Relaxed structures from a DFT study of the aqueous oxidation of the Si-H bond of Si(OSiH3)3-H (a cluster model of silicon's native oxide) by H2O2 with H3O⁺; 3 further explicit waters, its parts already together

They can include metastable forms and fragments. Learned potentials proposed many of the starting structures.

The reactants' complex (21 H, 9 O and 4 Si atoms, charge +1, singlet), relaxed in B3LYP-D4 in a continuum of water:
34
pbc="F F F"
Si 2.047 -1.629 -2.712
O 1.762 -0.944 -1.218
Si 1.149 -1.357 0.243
O 1.208 -0.042 1.175
Si 1.814 0.856 2.418
O -0.41 -1.798 -0.001
Si -1.585 -2.769 0.672
H 1.903 -2.47 0.833
O 1.438 1.831 -1.597
O 0.628 1.559 -2.754
O -2.056 1.654 0.43
O 0.018 3.099 0.371
O -1.963 0.106 2.498
O -1.523 0.224 -1.672
H 2.68 -2.953 -2.516
H 2.954 -0.72 -3.441
H 0.764 -1.785 -3.433
H 2.617 -0.019 3.305
H 2.667 1.932 1.869
H 0.682 1.434 3.177
H -1.259 -3.037 2.09
H -1.625 -4.041 -0.085
H -2.877 -2.064 0.544
H 1.758 0.936 -1.339
H -1.94 1.076 -0.394
H -0.182 1.127 -2.374
H -2.023 1.048 1.251
H 0.556 2.688 -0.35
H -1.225 2.281 0.448
H -0.161 4.007 0.082
H -1.548 0.552 3.254
H -2.846 -0.148 2.809
H -1.192 -0.616 -1.293
H -2.231 -0.017 -2.291

The products' complex (21 H, 9 O and 4 Si atoms, charge +1, singlet), relaxed in B3LYP-D4 in a continuum of water:
34
pbc="F F F"
Si 2.451 -2.331 2.677
O 1.615 -1.663 1.421
Si 0.869 -0.396 0.748
O 1.26 0.963 1.513
Si 1.658 2.544 1.73
O -0.747 -0.634 0.876
Si -1.807 -1.914 0.992
H 1.264 2.857 -1.753
O -1.704 1.948 -1.757
O 1.292 -0.243 -0.818
O 0.056 -1.915 -2.508
O -2.277 -0.444 -2.442
O 0.819 2.101 -2.169
O -2.146 1.846 0.779
H 1.505 -3.048 3.563
H 3.144 -1.264 3.438
H 3.439 -3.282 2.119
H 2.262 3.082 0.488
H 2.626 2.631 2.847
H 0.43 3.305 2.06
H -1.664 -2.55 2.321
H -3.167 -1.361 0.828
H -1.508 -2.9 -0.072
H -1.939 0.991 -2.065
H -0.694 2.072 -1.913
H -0.07 -2.802 -2.133
H 0.904 -0.887 -1.47
H 0.474 -2.057 -3.372
H -2.733 -0.509 -3.295
H -1.463 -0.997 -2.529
H -1.87 1.976 -0.748
H 1.125 1.304 -1.674
H -1.746 2.55 1.314
H -1.657 1.029 1.006

An intermediate (21 H, 9 O and 4 Si atoms, charge +1, singlet), relaxed in B3LYP-D4 in a continuum of water:
34
pbc="F F F"
Si 0.246 3.928 -1.646
O 0.153 2.351 -1.239
Si 0.208 1.342 0.177
O -1.317 0.665 -0.173
Si -2.249 1.011 -1.525
O 1.503 0.449 -0.37
Si 2.315 0.436 -1.804
H 0.255 2.477 1.123
O -0.545 0.542 2.729
O 0.396 0.226 1.681
O -2.412 -0.843 1.568
O 2.653 -3.016 0.123
O -1.613 -3.274 1.098
O 0.77 -2.232 1.711
H -0.464 4.134 -2.933
H 1.66 4.356 -1.812
H -0.381 4.792 -0.61
H -3.449 0.156 -1.355
H -2.672 2.428 -1.555
H -1.561 0.633 -2.777
H 3.038 1.706 -2.042
H 3.31 -0.664 -1.698
H 1.416 0.148 -2.946
H 0.009 0.523 3.53
H 0.599 -1.184 1.664
H 3.047 -2.321 -0.431
H -1.852 -0.52 2.329
H -2.173 -1.814 1.396
H 3.398 -3.391 0.62
H -2.019 -0.288 0.792
H -1.953 -3.98 1.674
H -1.762 -3.577 0.187
H -0.07 -2.7 1.442
H 1.516 -2.501 1.07

An intermediate (21 H, 9 O and 4 Si atoms, charge +1, singlet), relaxed in B3LYP-D4 in a continuum of water:
34
pbc="F F F"
Si -0.352 -1.501 1.983
O 0.408 -0.607 0.794
Si 0.059 -0.337 -0.819
O -1.827 0.044 -0.283
Si -3.201 -0.718 -0.898
O -0.589 -1.625 -1.595
Si -0.256 -3.011 -2.423
H 0.057 1.042 -1.326
O 2.301 -1.77 -1.116
O 1.717 -0.472 -1.387
O 2.138 1.281 1.618
O -2.025 2.162 1.122
O 0.488 3.283 1.621
O 3.559 1.294 -0.455
H -1.034 -2.661 1.369
H 0.71 -1.953 2.908
H -1.326 -0.657 2.708
H -4.344 0.026 -0.321
H -3.231 -2.126 -0.456
H -3.221 -0.62 -2.372
H 0.201 -4.068 -1.492
H -1.525 -3.434 -3.061
H 0.763 -2.774 -3.471
H 2.597 -1.686 -0.19
H 3.573 2.139 -0.932
H -2.553 2.85 0.689
H 1.536 0.516 1.392
H 1.535 2.102 1.644
H -1.145 2.572 1.29
H -1.936 0.909 0.267
H 0.49 3.799 2.445
H 0.701 3.923 0.92
H 2.951 0.702 -0.967
H 2.781 1.374 0.793
